Relaxed structures from a DFT study of an O vacancy near the interface of SiO2 on Si0.75Ge0.25(001) strained to Si

They can include metastable forms and reference structures, such as a clean host or a free molecule. Learned potentials proposed many of the starting structures, and made any amorphous part.

A periodic cell (Ge20H6O68Si113), relaxed in r2SCAN:
207
Lattice="10.8886 0 0 0 10.8886 0 0.5327 0.1803 30.2467" pbc="T T T"
O 8.314 2.567 0.308
O 2.89 8.282 0.34
Si 8.981 8.951 0.425
Si 1.231 1.127 0.668
Si 4.297 4.24 0.74
Si 7.275 7.282 0.678
Si 10.607 7.269 0.665
Si 4.046 9.403 0.701
Si 7.18 1.487 0.774
Si 9.387 3.683 0.834
Si 1.817 7.625 1.426
Si 8.201 5.413 1.902
Si 2.856 0.031 2.002
Si 5.601 8.185 2.017
Si 8.343 10.695 1.99
Si 0.13 2.603 2.109
Si 5.626 2.751 2.054
Si 2.842 5.542 2.1
Si 9.765 6.71 3.038
Si 4.231 1.376 3.345
Si 1.73 9.27 3.254
Si 9.722 1.149 3.383
Si 1.561 4.013 3.362
Si 7.023 4.019 3.395
Si 4.372 6.726 3.431
Si 6.95 9.489 3.41
Ge 0.147 5.411 4.645
Si 8.445 8.098 4.575
Si 8.419 2.628 4.706
Ge 0.231 10.608 4.657
Si 2.924 2.701 4.751
Ge 5.68 5.335 4.818
Si 3.056 8.118 4.785
Ge 5.581 10.867 4.761
Ge 1.565 1.241 6.069
Ge 7.009 1.356 6.144
Si 9.726 4.007 6.099
Ge 1.576 6.77 6.095
Ge 7.111 6.778 6.11
Si 9.701 9.384 6.111
Si 4.251 4.017 6.183
Si 4.295 9.478 6.204
Si 0.192 2.641 7.469
Si 5.624 2.694 7.545
Si 2.909 5.391 7.528
Si 8.403 5.354 7.508
Si 0.182 8.095 7.51
Si 5.685 8.129 7.516
Si 2.916 10.824 7.535
Si 8.375 10.81 7.484
Si 4.251 1.333 8.871
Si 9.698 1.318 8.864
Si 1.568 3.984 8.857
Si 7.015 4.035 8.886
Si 9.73 6.729 8.872
Si 4.274 6.784 8.873
Si 1.541 9.458 8.873
Si 7.019 9.479 8.886
Si 8.372 8.102 10.218
Si 2.941 2.691 10.263
Si 8.361 2.688 10.268
Ge 0.183 5.333 10.255
Ge 5.626 5.392 10.271
Si 2.918 8.149 10.257
Ge 5.593 10.849 10.253
Ge 11.052 10.819 10.267
Si 9.655 9.436 11.634
Ge 1.577 1.331 11.669
Ge 6.942 1.373 11.689
Si 4.266 4.035 11.683
Si 9.701 4.018 11.692
Ge 1.57 6.743 11.658
Ge 7.018 6.794 11.688
Si 4.216 9.524 11.673
Si 11.08 2.68 13.043
Si 10.987 8.067 12.998
Si 5.594 8.196 12.999
Si 8.271 10.781 12.978
Si 5.582 2.75 13.148
Si 2.96 5.396 13.068
Si 8.374 5.393 13.087
Si 2.902 10.866 13.125
Si 9.637 1.259 14.247
Si 1.453 9.403 14.316
Si 1.587 4.032 14.404
Si 4.295 6.859 14.384
Si 6.913 9.499 14.426
Si 4.218 1.399 14.549
Si 7.005 4.112 14.504
Si 9.673 6.777 14.493
Si 10.918 10.723 15.589
Si 8.401 2.626 15.697
Si 2.825 8.133 15.715
Ge 11.121 5.396 15.81
Si 8.281 8.184 15.817
Si 3.052 2.952 15.943
Ge 5.793 5.718 15.859
Ge 5.615 10.905 15.894
O 1.077 0.863 16.322
Si 10.094 3.611 16.973
Si 4.222 4.583 17.094
Si 3.973 9.621 17.073
Si 9.428 9.732 17.093
Si 7.321 1.154 17.163
Si 1.821 6.559 17.152
Si 0.824 2.001 17.449
O 2.338 2.604 17.44
Ge 6.927 7.178 17.536
O 3.038 5.585 17.663
O 8.388 10.889 17.654
H 3.038 10.56 17.753
H 9.643 3.995 18.324
O 5.027 3.962 18.366
O 10.005 8.949 18.415
O 6.823 2.007 18.466
O 1.093 7.176 18.476
Si 5.311 8.591 18.629
O 11.215 1.242 18.788
Si 6.324 3.396 19.138
O 7.547 4.471 19.196
Si 10.622 7.666 19.2
O 9.57 6.42 19.25
Si 7.987 6.031 19.429
O 5.9 9.882 19.482
O 4.657 7.588 19.762
Si 10.895 1.276 20.367
O 5.831 3.107 20.635
O 9.295 1.224 20.691
O 10.998 8.175 20.69
O 0.64 2.635 20.94
O 4.588 0.825 21.046
O 7.687 6.348 21.01
Si 5.592 10.449 20.977
O 0.661 10.813 20.991
O 3.222 3.034 21.256
Si 4.471 7.717 21.373
Si 4.671 2.382 21.493
Si 10.873 9.486 21.633
O 6.989 10.957 21.588
O 1.529 5.012 21.663
Si 8.547 0.336 21.839
Si 1.747 3.397 21.828
O 2.949 7.326 21.757
O 4.882 9.234 21.796
O 9.296 9.787 21.883
O 5.414 6.686 22.167
Si 6.914 6.169 22.433
Si 2.239 6.133 22.591
O 6.874 4.63 22.943
O 5.137 2.579 23.033
O 0.7 9.218 23.047
O 8.698 1.116 23.242
O 1.506 2.873 23.338
O 3.358 5.307 23.422
O 7.545 7.077 23.618
O 1.221 6.746 23.679
Si 6.088 3.571 23.896
H 1.862 3.349 24.093
Si 0.531 8.107 24.203
O 9.878 7.792 24.466
Si 8.068 1.333 24.71
O 7.129 2.653 24.721
O 5.182 4.391 24.968
Si 3.821 5.263 24.963
Si 8.435 7.311 24.951
O 7.19 10.89 25.073
O 4.059 6.762 25.503
O 1.178 8.649 25.562
O 9.311 1.592 25.721
O 2.596 4.564 25.761
O 8.551 5.901 25.755
O 7.845 8.474 25.928
O 5.346 8.999 25.975
H 2.606 10.706 25.981
Si 6.804 9.709 26.121
O 0.519 3.189 26.542
Si 1.982 9.551 26.634
Si 4.437 7.833 26.658
Si 10.004 2.445 26.913
Si 1.811 4.016 27.066
Si 8.7 5.266 27.239
O 8.999 3.673 27.263
O 3.124 8.565 27.259
O 6.798 10.456 27.561
O 5.018 4.286 27.75
O 2.796 2.934 27.764
O 5.181 6.986 27.831
O 0.971 10.084 27.783
O 7.321 5.474 28.019
O 9.858 6.103 28.019
O 10.301 1.363 28.093
O 5.03 1.57 28.115
O 1.459 5.281 28.053
Si 4.281 2.985 28.392
Si 5.773 5.582 28.383
Si 5.994 0.382 28.699
Si 10.844 10.875 28.764
Si 11.083 5.727 29.029
O 9.621 9.878 29.183
H 7.395 7.249 29.526
O 5.127 10.188 29.533
O 7.086 1.083 29.643
O 10.735 4.31 29.739
H 2.389 1.987 29.792
O 4.174 3.294 29.984
O 5.609 5.483 29.999
O 0.687 0.286 30.185

A periodic cell (Ge20H6O68Si113), relaxed in r2SCAN:
207
Lattice="10.8886 0 0 0 10.8886 0 0.5327 0.1803 30.2467" pbc="T T T"
O 2.733 8.106 0.041
O 8.352 2.711 0.227
Si 1.56 6.956 0.423
Si 3.855 9.23 0.55
Si 4.415 4.12 0.628
Si 1.283 1.263 0.704
Si 9.121 9.098 0.725
Si 7.26 1.58 0.763
Si 7.426 7.375 0.751
Si 9.453 3.78 0.862
Si 2.771 5.383 1.802
Si 0.069 8.119 1.877
Si 5.527 8.174 1.903
Si 2.808 10.867 1.931
Si 5.677 2.762 2.049
Si 8.283 5.506 1.959
Si 8.277 10.839 2.083
Si 10.923 2.568 2.184
Si 4.166 6.743 3.226
Si 4.203 1.361 3.286
Si 1.488 4.039 3.301
Si 9.677 6.779 3.349
Si 1.443 9.482 3.281
Si 6.983 4.131 3.401
Si 6.814 9.53 3.367
Si 9.599 1.241 3.52
Si 2.848 8.14 4.628
Si 2.867 2.722 4.681
Ge 0.124 5.388 4.736
Ge 5.501 5.422 4.725
Si 8.271 8.168 4.675
Si 8.301 2.732 4.774
Ge 0.114 10.76 4.805
Ge 5.493 10.888 4.77
Ge 1.504 1.354 6.116
Si 4.17 4.046 6.138
Ge 1.517 6.809 6.113
Ge 6.922 6.819 6.118
Si 4.134 9.476 6.116
Ge 6.913 1.387 6.163
Si 9.651 4.039 6.165
Si 9.586 9.447 6.169
Si 5.532 2.736 7.538
Si 11.005 2.696 7.533
Si 2.851 5.42 7.523
Si 8.286 5.412 7.502
Si 10.984 8.129 7.515
Si 5.527 8.175 7.508
Si 2.83 10.85 7.514
Si 8.278 10.864 7.53
Si 4.169 1.359 8.859
Si 9.625 1.351 8.901
Si 1.498 4.043 8.878
Si 6.935 4.066 8.886
Si 4.189 6.809 8.892
Si 9.634 6.77 8.87
Si 1.46 9.494 8.871
Si 6.9 9.515 8.881
Si 8.282 8.147 10.211
Si 2.869 2.721 10.261
Si 8.288 2.73 10.28
Ge 5.56 5.424 10.28
Ge 10.99 5.383 10.259
Si 2.836 8.183 10.26
Ge 10.983 10.845 10.284
Ge 5.512 10.893 10.26
Si 9.583 9.46 11.639
Ge 1.52 1.357 11.674
Ge 6.879 1.402 11.695
Si 9.642 4.049 11.697
Si 4.206 4.054 11.686
Ge 1.501 6.777 11.663
Ge 6.962 6.819 11.691
Si 4.151 9.551 11.674
Si 11.028 2.708 13.044
Si 10.931 8.096 13.003
Si 5.544 8.227 12.995
Si 8.213 10.812 12.983
Si 2.903 5.424 13.063
Si 8.324 5.422 13.091
Si 2.849 10.893 13.131
Si 5.525 2.772 13.158
Si 9.594 1.28 14.248
Si 1.412 9.423 14.32
Si 1.545 4.052 14.403
Si 4.259 6.88 14.375
Si 6.866 9.521 14.432
Si 6.963 4.13 14.501
Si 9.637 6.796 14.492
Si 4.174 1.409 14.561
Si 10.887 10.748 15.588
Si 8.361 2.646 15.697
Si 2.804 8.157 15.712
Ge 11.085 5.414 15.811
Si 8.264 8.213 15.804
Si 3.019 2.973 15.942
Ge 5.766 5.74 15.85
Ge 5.57 10.914 15.916
O 1.056 0.888 16.308
Si 10.062 3.625 16.969
Si 4.203 4.6 17.087
Si 1.808 6.572 17.128
Si 3.957 9.603 17.12
Si 9.408 9.754 17.095
Si 7.291 1.166 17.163
Si 0.795 2.019 17.44
O 2.306 2.63 17.441
Ge 6.943 7.18 17.516
O 3.02 5.601 17.656
O 8.362 10.906 17.654
H 3.021 10.53 17.815
H 9.624 3.998 18.327
O 5.016 3.979 18.355
O 1.098 7.214 18.446
O 9.986 8.967 18.416
O 6.807 2.02 18.469
Si 5.362 8.576 18.641
O 11.184 1.25 18.772
Si 6.317 3.418 19.126
O 7.544 4.488 19.176
O 9.591 6.428 19.221
Si 10.63 7.684 19.179
Si 8.01 6.038 19.418
O 5.96 9.876 19.475
O 4.821 7.54 19.807
Si 10.921 1.281 20.361
O 5.836 3.141 20.628
O 9.335 1.224 20.744
O 11.043 8.173 20.665
O 0.674 2.647 20.906
O 4.659 0.816 21.017
O 7.761 6.333 21.013
Si 5.663 10.444 20.971
O 0.71 10.818 20.961
O 3.252 2.987 21.278
Si 4.609 7.702 21.412
Si 4.714 2.366 21.487
O 1.606 5.014 21.62
Si 10.95 9.482 21.612
O 7.055 10.939 21.604
O 3.077 7.304 21.738
Si 1.777 3.394 21.809
O 4.96 9.239 21.805
Si 8.611 0.302 21.877
O 9.375 9.762 21.896
O 5.566 6.734 22.276
Si 2.346 6.112 22.549
Si 7.049 6.125 22.463
O 6.978 4.561 22.898
O 5.214 2.532 23.02
O 0.836 9.212 22.995
O 8.766 1.022 23.31
O 1.487 2.904 23.32
O 3.479 5.272 23.346
O 1.349 6.733 23.652
O 7.777 6.921 23.676
Si 6.192 3.514 23.863
H 1.903 3.342 24.069
Si 0.707 8.12 24.173
O 10.056 7.851 24.493
O 7.199 2.591 24.72
Si 8.143 1.278 24.772
O 5.311 4.369 24.92
Si 3.93 5.193 24.885
Si 8.663 7.251 24.993
O 7.289 10.846 25.217
O 4.125 6.667 25.502
O 1.435 8.667 25.488
O 2.717 4.393 25.608
O 9.379 1.599 25.767
O 8.915 5.898 25.862
O 7.995 8.384 25.946
O 5.485 8.896 25.985
Si 6.945 9.592 26.193
H 2.867 10.651 26.151
O 0.796 2.857 26.503
Si 4.593 7.706 26.652
Si 2.181 9.467 26.676
Si 10.2 2.344 26.939
Si 2.086 3.728 26.938
O 3.279 8.415 27.292
O 9.414 3.703 27.364
Si 9.102 5.301 27.361
O 3.195 2.729 27.544
O 5.453 4.148 27.671
O 6.977 10.192 27.702
O 5.429 6.842 27.752
O 1.091 9.94 27.782
O 5.375 1.435 27.96
O 1.778 4.924 27.99
O 10.387 1.216 28.099
O 7.692 5.492 28.128
O 10.317 6.127 28.102
Si 4.645 2.85 28.236
Si 6.097 5.485 28.353
Si 6.14 0.225 28.735
Si 11.023 10.775 28.791
Si 0.748 5.69 29.003
O 9.898 9.766 29.394
O 5.065 10.162 29.496
H 7.682 7.356 29.56
O 7.176 0.943 29.738
O 4.459 3.13 29.821
H 2.362 2.394 29.975
O 11.02 4.541 29.979
O 5.78 5.396 29.95
O 0.966 0.33 30.098

A periodic cell (Ge20H6O68Si113, charge +2), relaxed in HSE06:
207
Lattice="10.8886 0 0 0 10.8886 0 0.5327 0.1803 30.2467" pbc="T T T"
O 8.338 2.686 0.292
O 2.941 8.207 0.334
Si 4.458 4.057 0.637
Si 1.307 1.252 0.725
Si 9.146 9.09 0.735
Si 4.072 9.386 0.731
Si 7.265 1.526 0.779
Si 7.492 7.335 0.779
Si 9.433 3.749 0.911
Si 1.941 7.204 1.109
Si 2.865 0.059 2.013
Si 2.938 5.307 1.982
Si 8.347 5.51 2.021
Si 0.068 8.209 2.017
Si 5.671 8.201 2.001
Si 5.717 2.733 2.077
Si 8.324 10.824 2.11
Si 0.091 2.589 2.193
Si 4.289 6.795 3.335
Si 4.245 1.406 3.375
Si 1.517 4.031 3.392
Si 7.022 4.125 3.427
Si 9.725 6.775 3.433
Si 1.531 9.548 3.377
Si 9.643 1.265 3.53
Si 6.919 9.541 3.466
Si 2.909 8.162 4.701
Si 2.912 2.743 4.769
Si 8.341 2.735 4.8
Ge 0.176 5.397 4.814
Ge 5.584 5.419 4.804
Si 8.343 8.176 4.761
Ge 5.546 10.902 4.819
Ge 0.145 10.807 4.864
Ge 1.55 1.374 6.186
Ge 6.963 1.401 6.207
Si 9.684 4.037 6.208
Si 4.216 4.07 6.205
Ge 1.571 6.825 6.172
Ge 6.985 6.833 6.19
Si 4.192 9.497 6.174
Si 9.647 9.466 6.232
Si 0.149 2.709 7.583
Si 5.58 2.747 7.58
Si 2.9 5.439 7.58
Si 8.336 5.411 7.553
Si 0.149 8.146 7.566
Si 5.571 8.185 7.558
Si 2.875 10.857 7.564
Si 8.323 10.877 7.573
Si 4.21 1.374 8.892
Si 9.661 1.361 8.942
Si 1.537 4.057 8.914
Si 6.975 4.074 8.926
Si 4.231 6.827 8.939
Si 9.679 6.782 8.902
Si 1.507 9.505 8.916
Si 6.943 9.528 8.916
Si 8.319 8.153 10.232
Si 2.906 2.731 10.285
Si 8.321 2.737 10.312
Ge 5.598 5.432 10.31
Ge 11.025 5.393 10.288
Si 2.873 8.192 10.298
Ge 5.548 10.903 10.286
Ge 11.02 10.853 10.314
Ge 1.555 1.368 11.693
Ge 6.907 1.414 11.72
Si 4.235 4.064 11.704
Si 9.673 4.058 11.717
Ge 1.532 6.785 11.691
Ge 6.998 6.829 11.71
Si 9.616 9.466 11.654
Si 4.182 9.565 11.696
Si 10.951 8.101 13.017
Si 5.569 8.232 13
Si 8.243 10.816 12.987
Si 11.056 2.716 13.053
Si 2.927 5.423 13.078
Si 8.352 5.426 13.103
Si 2.876 10.9 13.145
Si 5.546 2.782 13.169
Si 9.623 1.286 14.244
Si 1.436 9.429 14.321
Si 1.565 4.052 14.412
Si 4.275 6.887 14.37
Si 6.891 9.527 14.42
Si 6.987 4.134 14.5
Si 9.656 6.8 14.499
Si 4.191 1.423 14.563
Si 10.905 10.749 15.58
Si 8.389 2.651 15.682
Si 2.823 8.161 15.705
Ge 11.104 5.416 15.807
Ge 5.77 5.738 15.832
Si 8.271 8.217 15.791
Ge 5.596 10.921 15.887
Si 3.019 2.964 15.953
O 1.07 0.877 16.311
Si 10.083 3.623 16.959
Si 7.314 1.164 17.128
Si 4.204 4.599 17.074
Si 1.825 6.577 17.121
Si 3.971 9.635 17.082
Si 9.418 9.754 17.075
Si 0.801 2.006 17.438
O 2.31 2.615 17.447
Ge 6.922 7.192 17.477
O 3.032 5.605 17.643
O 8.375 10.904 17.627
H 3.038 10.566 17.772
O 5.026 3.98 18.333
H 9.642 3.996 18.314
O 6.814 2.018 18.424
O 1.109 7.219 18.432
O 9.998 8.965 18.39
Si 5.339 8.596 18.61
O 11.161 1.23 18.76
Si 6.33 3.41 19.079
O 7.553 4.479 19.126
Si 10.631 7.678 19.145
O 9.592 6.424 19.165
Si 8.011 6.035 19.318
O 5.948 9.864 19.484
O 4.71 7.577 19.742
Si 10.884 1.257 20.342
O 5.851 3.111 20.581
O 11.022 8.156 20.644
O 9.303 1.2 20.75
O 0.624 2.632 20.877
O 7.711 6.374 20.893
O 4.639 0.806 21.029
Si 5.629 10.424 20.971
O 0.671 10.803 20.963
O 3.235 2.996 21.15
Si 4.524 7.701 21.343
Si 4.689 2.375 21.41
O 1.571 4.983 21.603
Si 10.913 9.458 21.586
O 7.016 10.91 21.633
Si 1.769 3.363 21.726
O 3.006 7.295 21.72
O 4.909 9.215 21.788
Si 8.579 0.26 21.857
O 9.337 9.724 21.871
O 5.478 6.679 22.151
Si 6.987 6.154 22.312
Si 2.294 6.093 22.521
O 6.995 4.609 22.819
O 5.134 2.627 22.957
O 0.758 9.181 22.996
O 1.556 2.828 23.239
O 8.748 0.946 23.322
O 3.427 5.27 23.341
O 7.682 7.053 23.48
O 1.298 6.696 23.638
Si 6.171 3.571 23.752
H 2.135 3.173 23.918
Si 0.647 8.075 24.15
O 10.005 7.756 24.502
O 7.145 2.603 24.605
Si 8.004 1.249 24.7
Si 3.92 5.144 24.85
Si 8.525 7.292 24.813
O 5.367 4.452 24.855
O 7.125 10.849 25.165
O 2.819 4.147 25.535
O 1.342 8.617 25.492
O 8.597 5.826 25.6
O 3.985 6.58 25.57
O 9.151 1.603 25.82
O 7.897 8.387 25.835
O 5.391 8.843 25.969
Si 6.833 9.579 26.133
H 2.821 10.591 26.069
O 0.79 2.536 26.238
Si 4.494 7.669 26.646
Si 2.124 9.431 26.635
Si 2.046 3.443 26.732
Si 10.224 2.159 26.825
Si 8.776 5.304 27.075
O 3.204 8.395 27.303
O 9.719 3.776 27.356
O 3.038 2.541 27.612
O 5.098 4.144 27.635
O 6.913 10.185 27.642
O 1.399 4.623 27.668
O 5.353 6.827 27.752
O 1.08 9.956 27.762
O 7.446 5.174 27.902
O 9.973 6.069 27.881
O 5.348 1.442 27.993
O 10.389 1.192 28.093
Si 4.494 2.777 28.275
Si 10.845 4.777 28.305
Si 5.882 5.404 28.286
Si 6.176 0.244 28.724
Si 11.048 10.751 28.809
O 9.926 9.746 29.41
H 7.724 7.245 29.598
O 5.165 10.211 29.588
O 7.257 0.967 29.673
O 10.832 4.451 29.837
O 4.391 3.096 29.86
O 5.753 5.322 29.899
H 2.347 2.376 29.978
O 0.976 0.332 30.109

A periodic cell (Ge20H6O68Si113, charge +1, net moment 1 μB), relaxed in HSE06:
207
Lattice="10.8886 0 0 0 10.8886 0 0.5327 0.1803 30.2467" pbc="T T T"
O 8.34 2.684 0.307
O 2.943 8.211 0.253
Si 1.311 1.254 0.745
Si 4.417 4.074 0.673
Si 1.81 7.079 0.675
Si 4.035 9.348 0.718
Si 7.264 1.527 0.796
Si 7.49 7.344 0.794
Si 9.182 9.067 0.772
Si 9.434 3.744 0.932
Si 2.891 5.39 1.932
Si 2.86 0.036 2.018
Si 8.347 5.512 2.028
Si 0.143 8.153 1.962
Si 5.651 8.192 2.003
Si 5.708 2.738 2.08
Si 8.326 10.815 2.114
Si 0.094 2.59 2.213
Si 4.27 6.766 3.313
Si 4.239 1.397 3.369
Si 1.541 4.054 3.363
Si 7.022 4.124 3.43
Si 9.747 6.792 3.406
Si 1.502 9.522 3.353
Si 9.639 1.259 3.536
Si 6.91 9.534 3.458
Si 2.904 8.155 4.674
Si 8.35 8.174 4.745
Si 2.911 2.749 4.754
Si 8.341 2.735 4.8
Ge 0.177 5.396 4.792
Ge 5.582 5.43 4.79
Ge 5.542 10.896 4.814
Ge 0.157 10.799 4.851
Ge 1.547 1.377 6.171
Ge 6.96 1.397 6.201
Si 9.69 4.042 6.198
Si 4.223 4.071 6.191
Ge 1.572 6.824 6.154
Ge 6.992 6.829 6.177
Si 4.182 9.486 6.159
Si 9.649 9.468 6.219
Si 8.341 5.413 7.544
Si 5.573 8.183 7.543
Si 2.875 10.857 7.549
Si 0.152 2.711 7.573
Si 5.578 2.747 7.572
Si 2.9 5.438 7.566
Si 0.15 8.143 7.552
Si 8.324 10.874 7.564
Si 4.21 1.372 8.883
Si 9.662 1.362 8.931
Si 1.538 4.058 8.905
Si 6.978 4.074 8.915
Si 4.232 6.826 8.926
Si 9.682 6.782 8.895
Si 1.507 9.504 8.903
Si 6.942 9.526 8.906
Si 8.32 8.153 10.224
Si 2.906 2.73 10.276
Si 8.323 2.737 10.303
Ge 5.598 5.431 10.299
Ge 11.03 5.395 10.282
Si 2.875 8.192 10.288
Ge 5.549 10.902 10.278
Ge 11.021 10.852 10.303
Si 9.617 9.466 11.646
Ge 1.555 1.367 11.684
Ge 6.909 1.413 11.712
Si 4.236 4.064 11.695
Si 9.675 4.059 11.709
Ge 1.534 6.786 11.685
Ge 6.997 6.828 11.701
Si 4.183 9.565 11.688
Si 11.057 2.716 13.045
Si 10.953 8.103 13.011
Si 5.569 8.232 12.993
Si 8.246 10.816 12.982
Si 2.93 5.423 13.072
Si 8.352 5.426 13.095
Si 2.877 10.9 13.138
Si 5.547 2.781 13.162
Si 9.627 1.286 14.24
Si 1.437 9.431 14.318
Si 1.566 4.052 14.406
Si 4.276 6.888 14.366
Si 6.891 9.526 14.414
Si 6.987 4.134 14.493
Si 9.656 6.801 14.492
Si 4.19 1.423 14.558
Si 10.904 10.749 15.578
Si 8.389 2.65 15.676
Si 2.823 8.161 15.703
Ge 11.105 5.417 15.801
Ge 5.77 5.737 15.828
Si 8.268 8.214 15.788
Si 3.018 2.964 15.949
Ge 5.596 10.921 15.883
O 1.066 0.869 16.326
Si 10.081 3.624 16.954
Si 7.315 1.165 17.123
Si 4.204 4.599 17.07
Si 1.825 6.576 17.116
Si 3.974 9.633 17.082
Si 9.415 9.752 17.069
Si 0.799 2.01 17.441
O 2.308 2.618 17.445
Ge 6.922 7.19 17.479
O 3.032 5.604 17.643
O 8.376 10.905 17.627
H 3.043 10.562 17.777
O 5.025 3.981 18.332
H 9.641 3.996 18.31
O 6.817 2.02 18.421
O 1.108 7.216 18.431
O 9.997 8.965 18.387
Si 5.341 8.595 18.612
O 11.161 1.246 18.772
Si 6.33 3.411 19.077
O 7.552 4.481 19.133
Si 10.631 7.679 19.143
O 9.591 6.426 19.172
Si 8.009 6.038 19.325
O 5.952 9.863 19.488
O 4.712 7.579 19.749
Si 10.885 1.264 20.353
O 5.85 3.108 20.579
O 11.023 8.161 20.64
O 9.304 1.208 20.763
O 0.627 2.635 20.896
O 7.715 6.37 20.905
O 4.638 0.805 21.027
Si 5.633 10.425 20.974
O 0.669 10.806 20.968
O 3.236 2.996 21.151
Si 4.69 2.374 21.412
Si 4.529 7.702 21.35
O 1.578 4.986 21.617
Si 10.911 9.458 21.588
O 7.016 10.917 21.636
Si 1.775 3.366 21.741
O 3.011 7.297 21.729
O 4.914 9.218 21.793
Si 8.579 0.264 21.869
O 9.334 9.726 21.867
O 5.484 6.683 22.158
Si 6.991 6.152 22.326
Si 2.301 6.097 22.536
O 6.99 4.603 22.822
O 5.134 2.623 22.957
O 0.754 9.18 22.996
O 8.752 0.94 23.335
O 1.569 2.829 23.252
O 3.433 5.276 23.355
O 7.687 7.041 23.499
O 1.3 6.703 23.646
Si 6.168 3.566 23.759
H 2.119 3.197 23.945
Si 0.645 8.081 24.16
O 10.003 7.757 24.503
O 7.144 2.595 24.603
Si 8.01 1.247 24.717
Si 8.528 7.287 24.836
O 5.364 4.443 24.861
Si 3.919 5.141 24.869
O 7.133 10.845 25.175
O 2.812 4.142 25.538
O 1.341 8.633 25.493
O 8.609 5.828 25.625
O 3.99 6.578 25.582
O 9.155 1.619 25.827
O 7.902 8.39 25.848
O 5.397 8.838 25.978
H 2.819 10.597 26.082
Si 6.835 9.58 26.155
O 0.789 2.537 26.255
Si 2.046 3.445 26.749
Si 4.496 7.668 26.664
Si 2.12 9.44 26.65
Si 10.222 2.168 26.85
Si 8.781 5.302 27.105
O 3.202 8.398 27.3
O 9.725 3.785 27.372
O 3.042 2.544 27.62
O 5.094 4.15 27.645
O 1.401 4.635 27.668
O 6.912 10.194 27.654
O 5.357 6.826 27.763
O 1.067 9.963 27.762
O 7.44 5.172 27.912
O 9.973 6.077 27.907
O 5.35 1.449 28
O 10.375 1.187 28.103
Si 4.496 2.782 28.297
Si 10.862 4.797 28.335
Si 5.878 5.403 28.314
Si 6.175 0.253 28.746
Si 11.04 10.747 28.83
O 9.928 9.743 29.434
H 7.723 7.246 29.613
O 5.171 10.224 29.606
O 7.267 0.982 29.673
O 10.838 4.425 29.849
O 4.389 3.098 29.874
O 5.748 5.316 29.918
H 2.344 2.39 30.004
O 0.984 0.345 30.107
